Relaxed surfaces of Ag2SnF8 (C2/m)

Miller indices refer to the conventional cell with roughly a = 9.4 Å, b = 7.4 Å, c = 4.9 Å, beta = 98.1°. A slab's termination, or an adsorbate's site, needn't be the most stable one. Unless it was free, the lattice is the bulk crystal's, which may come from another functional.

A (001) slab (8 Ag, 32 F and 4 Sn atoms), relaxed in RPBE with the first 20 atoms held:
44
Lattice="7.4639 0 0 0 9.753 0 0 0 22.3424" pbc="T T F"
F 1.401 0.847 9.599
F 6.063 0.847 9.599
F 2.331 5.723 9.599
F 5.133 5.723 9.599
Ag 3.732 1.044 9.876
F 3.732 3.192 9.928
F 0 3.88 9.932
Ag 0 5.92 9.876
F 0 8.069 9.928
F 3.732 8.756 9.932
F 3.732 0.543 12.41
F 0 1.23 12.414
F 0 5.419 12.41
F 3.732 6.107 12.414
Ag 0 3.379 12.466
Ag 3.732 8.255 12.466
F 2.331 3.576 12.743
F 5.133 3.576 12.743
F 1.401 8.452 12.743
F 6.063 8.452 12.743
F 0 1.392 7.184
F 3.732 6.269 7.184
Ag 0 3.539 7.426
Ag 3.732 8.415 7.426
F 3.732 0.684 7.494
F 2.331 3.747 7.492
F 5.133 3.747 7.492
F 0 5.56 7.494
F 1.401 8.624 7.492
F 6.063 8.624 7.492
Sn 3.732 4.733 8.563
Sn 0 9.609 8.563
Sn 3.732 4.566 13.78
Sn 0 9.443 13.78
F 1.401 0.675 14.85
F 6.063 0.675 14.85
F 0 3.738 14.848
F 2.331 5.552 14.85
F 5.133 5.552 14.85
F 3.732 8.615 14.848
Ag 3.732 0.884 14.916
Ag 0 5.76 14.916
F 3.732 3.03 15.158
F 0 7.907 15.158

A (001) slab with N added as an adsorbate (8 Ag, 32 F, 1 N and 4 Sn atoms, net moment 1 μB), relaxed in RPBE with the first 22 atoms held:
45
Lattice="7.4639 0 0 0 9.753 0 0 0 22.3424" pbc="T T F"
F 0 1.392 5.934
F 3.732 6.269 5.934
F 3.732 0.684 6.244
Ag 0 3.539 6.176
F 2.331 3.747 6.242
F 5.133 3.747 6.242
F 0 5.56 6.244
Ag 3.732 8.415 6.176
F 1.401 8.624 6.242
F 6.063 8.624 6.242
Sn 3.732 4.733 7.313
Sn 0 9.609 7.313
F 1.401 0.847 8.349
F 6.063 0.847 8.349
F 2.331 5.723 8.349
F 5.133 5.723 8.349
Ag 3.732 1.044 8.626
Ag 0 5.92 8.626
F 3.732 3.192 8.678
F 0 3.88 8.682
F 0 8.069 8.678
F 3.732 8.756 8.682
F 7.442 5.567 10.874
Ag 3.784 8.278 10.925
F 3.733 0.663 10.995
F 0.024 1.373 11.148
Ag 7.462 3.501 11.057
F 3.842 6.087 11.108
F 6.228 8.582 11.392
F 1.45 8.631 11.642
F 2.412 3.711 11.726
F 5.079 3.614 11.851
Sn 7.45 9.627 12.562
Sn 3.743 4.827 12.71
N 4.131 8.069 12.945
Ag 3.628 1.675 12.981
F 0.062 3.933 13.286
F 5.894 0.708 13.494
F 2.318 6.007 13.538
F 1.336 0.882 13.625
Ag 0.026 5.972 13.558
F 5.207 5.854 13.682
F 3.338 8.724 13.761
F 7.417 8.087 13.966
F 3.626 3.58 14.284

A (001) slab (8 Ag, 32 F and 4 Sn atoms), relaxed in RPBE with the first 22 atoms held:
44
Lattice="7.4639 0 0 0 9.753 0 0 0 22.3424" pbc="T T F"
F 0 1.392 5.934
F 3.732 6.269 5.934
F 3.732 0.684 6.244
Ag 0 3.539 6.176
F 2.331 3.747 6.242
F 5.133 3.747 6.242
F 0 5.56 6.244
Ag 3.732 8.415 6.176
F 1.401 8.624 6.242
F 6.063 8.624 6.242
Sn 3.732 4.733 7.313
Sn 0 9.609 7.313
F 1.401 0.847 8.349
F 6.063 0.847 8.349
F 2.331 5.723 8.349
F 5.133 5.723 8.349
Ag 3.732 1.044 8.626
Ag 0 5.92 8.626
F 3.732 3.192 8.678
F 0 3.88 8.682
F 0 8.069 8.678
F 3.732 8.756 8.682
F 3.721 0.635 10.895
F 0.003 5.514 10.892
Ag -0.001 3.451 11.094
Ag 3.721 8.326 11.102
F 7.453 1.311 11.283
F 3.717 6.186 11.287
F 2.368 3.672 11.637
F 5.093 3.686 11.63
F 1.353 8.558 11.629
F 6.09 8.559 11.634
Sn 3.729 4.675 12.67
Sn 7.455 9.555 12.668
F 7.461 3.864 13.367
F 3.719 8.742 13.38
Ag 3.724 1.007 13.636
Ag 7.462 5.884 13.627
F 1.416 0.796 13.72
F 6.032 0.791 13.726
F 2.304 5.663 13.728
F 5.153 5.67 13.72
F 7.461 8.009 14.047
F 3.736 3.131 14.054

A (001) slab (12 Ag, 48 F and 6 Sn atoms), relaxed in r2SCAN with the first 22 atoms held:
66
Lattice="7.2329 0 0 0 9.144 0 0 0 26.4238" pbc="T T F"
Ag 0 1.626 11.877
F 3.616 4.098 11.86
Ag 3.616 6.198 11.877
F 0 8.67 11.86
F 0 3.634 12.103
F 3.616 8.206 12.103
F 2.239 1.647 12.209
F 4.994 1.647 12.209
F 1.377 6.219 12.209
F 5.856 6.219 12.209
Sn 3.616 2.639 13.212
Sn 0 7.211 13.212
F 2.239 3.631 14.214
F 4.994 3.631 14.214
F 1.377 8.202 14.214
F 5.856 8.202 14.214
F 0 1.643 14.321
F 3.616 6.215 14.321
Ag 0 3.651 14.547
Ag 3.616 8.223 14.547
F 3.616 1.18 14.564
F 0 5.752 14.564
F 0 0.36 6.976
F 3.616 4.932 6.976
Ag 0 2.428 7.37
F 2.21 2.536 7.382
F 5.023 2.536 7.382
Ag 3.616 7 7.37
F 1.406 7.108 7.382
F 5.827 7.108 7.382
F 0 4.407 7.657
F 3.616 8.979 7.657
Sn 3.616 3.505 8.391
Sn 0 8.077 8.391
F 2.276 4.529 9.384
F 4.956 4.529 9.384
F 1.34 9.101 9.384
F 5.893 9.101 9.384
F 3.616 2.082 9.786
F 0 2.528 9.774
F 0 6.654 9.786
F 3.616 7.1 9.774
Ag 0 4.551 9.922
Ag 3.616 9.123 9.922
Ag 0 0.726 16.502
Ag 3.616 5.298 16.502
F 3.616 3.195 16.638
F 0 7.767 16.638
F 0 2.75 16.65
F 3.616 7.322 16.65
F 2.276 0.749 17.04
F 4.956 0.749 17.04
F 1.34 5.321 17.04
F 5.893 5.321 17.04
Sn 3.616 1.773 18.033
Sn 0 6.345 18.033
F 0 0.871 18.767
F 3.616 5.443 18.767
F 2.21 2.742 19.042
F 5.023 2.742 19.042
F 1.406 7.314 19.042
F 5.827 7.314 19.042
Ag 0 2.85 19.054
Ag 3.616 7.422 19.054
F 3.616 0.345 19.448
F 0 4.917 19.448

A (311) slab (20 Ag, 80 F and 10 Sn atoms), relaxed in r2SCAN with the first 42 atoms held:
110
Lattice="8.0914 0 0 0.2253 17.3149 0 0 0 26.7152" pbc="T T F"
F 6.204 2.747 11.37
F 6.317 11.404 11.37
Ag 6.08 6.89 11.619
F 1.708 7.236 11.6
Ag 6.193 15.547 11.619
F 1.821 15.893 11.6
F 5.144 0.291 12.078
F 5.257 8.948 12.078
F 1.491 4.231 12.228
F 1.603 12.888 12.228
F 4.131 5.612 12.287
F 4.243 14.27 12.287
F 0.365 0.895 12.437
F 0.477 9.553 12.437
F 3.913 2.608 12.916
Ag 7.632 2.953 12.896
F 4.026 11.265 12.916
Ag 7.745 11.611 12.896
F 7.508 7.096 13.145
F 7.621 15.754 13.145
Sn 1.194 7.964 13.358
Sn 1.307 16.621 13.358
F 2.859 0.174 13.57
F 2.972 8.831 13.57
Ag 2.735 4.317 13.819
F 6.454 4.663 13.799
Ag 2.848 12.974 13.819
F 6.567 13.32 13.799
F 1.911 6.375 14.278
F 2.024 15.033 14.278
F 6.237 1.658 14.428
F 6.349 10.316 14.428
F 0.785 3.04 14.487
F 0.898 11.697 14.487
F 5.223 6.98 14.637
F 5.336 15.637 14.637
F 0.568 0.035 15.116
Ag 4.287 0.381 15.096
F 0.68 8.692 15.116
Ag 4.399 9.038 15.096
F 4.163 4.524 15.345
F 4.276 13.181 15.345
F 0.539 4.235 7.026
F 0.651 12.893 7.026
F 7.076 6.336 7.988
F 7.188 14.994 7.988
F 7.487 0.698 8.164
F 7.599 9.355 8.164
F 6.328 3.573 8.632
Ag 6.057 8.038 8.639
F 6.441 12.23 8.632
Ag 6.169 16.696 8.64
Sn 7.912 4.637 8.736
Sn 8.024 13.295 8.736
F 1.562 5.656 9.108
F 1.675 14.313 9.108
F 4.95 1.089 9.411
F 5.063 9.746 9.411
F 0.856 3.104 9.629
F 0.969 11.762 9.629
F 4.832 6.832 9.94
F 4.944 15.489 9.94
Ag 0.351 1.118 9.97
Ag 0.464 9.776 9.97
F 3.807 3.544 10.263
F 3.919 12.201 10.264
F 7.599 8.073 10.506
F 7.711 16.731 10.506
F 7.401 5.248 10.558
F 7.514 13.905 10.558
Ag 2.862 5.529 10.698
Ag 2.975 14.187 10.698
F 2.606 1.106 10.845
F 2.718 9.763 10.845
Sn 4.381 1.883 11.145
Sn 4.494 10.541 11.145
Sn 5.986 5.387 15.571
Sn 6.099 14.045 15.57
F 7.762 6.165 15.87
F 7.874 14.822 15.87
Ag 7.505 1.741 16.017
Ag 7.618 10.399 16.017
F 2.966 2.023 16.157
F 2.881 7.855 16.209
F 3.079 10.68 16.158
F 2.994 16.512 16.209
F 6.561 3.727 16.452
F 6.673 12.384 16.452
Ag 1.925 6.152 16.746
Ag 2.037 14.81 16.746
F 5.536 0.439 16.775
F 5.648 9.096 16.775
F 1.42 4.166 17.086
F 1.532 12.824 17.086
F 5.417 6.182 17.305
F 5.529 14.839 17.304
F 0.714 1.615 17.607
F 0.826 10.272 17.607
Sn 2.455 2.633 17.979
Sn 2.568 11.291 17.979
F 4.039 3.698 18.083
Ag 4.423 7.89 18.076
F 4.152 12.355 18.083
Ag 4.536 16.547 18.076
F 2.881 6.573 18.551
F 2.993 15.23 18.551
F 3.292 0.934 18.727
F 3.404 9.592 18.727
F 1.738 3.035 19.689
F 1.85 11.693 19.689

A (100) slab (12 Ag, 48 F and 6 Sn atoms, net moment 1.9 μB), relaxed in r2SCAN with the first 26 atoms held:
66
Lattice="7.2329 0 0 0 9.5182 0 0 0 27.939" pbc="T T F"
Ag 0 3.887 11.677
Ag 0 8.647 11.677
F 3.616 1.166 11.786
F 2.239 3.566 11.765
F 4.994 3.566 11.765
F 3.616 5.925 11.786
F 2.239 8.325 11.765
F 4.994 8.325 11.765
F 0 1.498 12.19
F 0 6.257 12.19
Sn 3.616 2.786 12.94
Sn 3.616 7.545 12.94
F 0 4.074 13.689
F 0 8.833 13.689
F 2.239 2.006 14.114
F 4.994 2.006 14.114
F 3.616 4.406 14.093
F 2.239 6.765 14.114
F 4.994 6.765 14.114
F 3.616 9.165 14.093
Ag 0 1.685 14.202
Ag 0 6.444 14.202
Ag 3.616 0.057 16.153
Ag 3.616 4.816 16.153
F 0 2.095 16.262
F 0 6.854 16.262
F 1.391 7.463 6.502
F 5.842 7.463 6.502
F 3.616 0.076 6.81
Ag 3.616 7.53 6.783
F 3.616 5.551 7.148
F 1.438 2.231 7.396
F 5.795 2.231 7.396
F 0 9.37 7.566
Ag 3.616 1.899 7.81
Sn 0 7.246 7.901
Sn 0 1.615 8.599
F 1.318 6.027 8.653
F 5.915 6.027 8.653
F 3.616 3.452 9.123
F 3.616 7.572 9.166
Ag 3.616 5.498 9.398
F 0 3.336 9.601
F 1.439 0.899 9.724
F 5.794 0.899 9.724
F 0 8.12 9.675
Ag 3.616 9.505 10
F 3.616 6.902 16.237
F 1.429 9.234 16.256
F 5.804 9.234 16.256
F 1.35 4.43 16.418
F 5.883 4.43 16.418
F 3.616 2.624 16.65
Sn 0 8.449 17.45
Sn 0 3.605 17.561
F 3.616 0.005 18.222
F 3.616 5.29 18.261
F 1.587 2.663 18.536
F 5.646 2.663 18.536
Ag 3.616 7.389 18.473
F 1.449 7.539 18.487
F 5.784 7.539 18.487
F 0 0.433 18.617
Ag 3.616 2.686 18.603
F 0 4.865 18.975
F 3.616 2.748 20.459
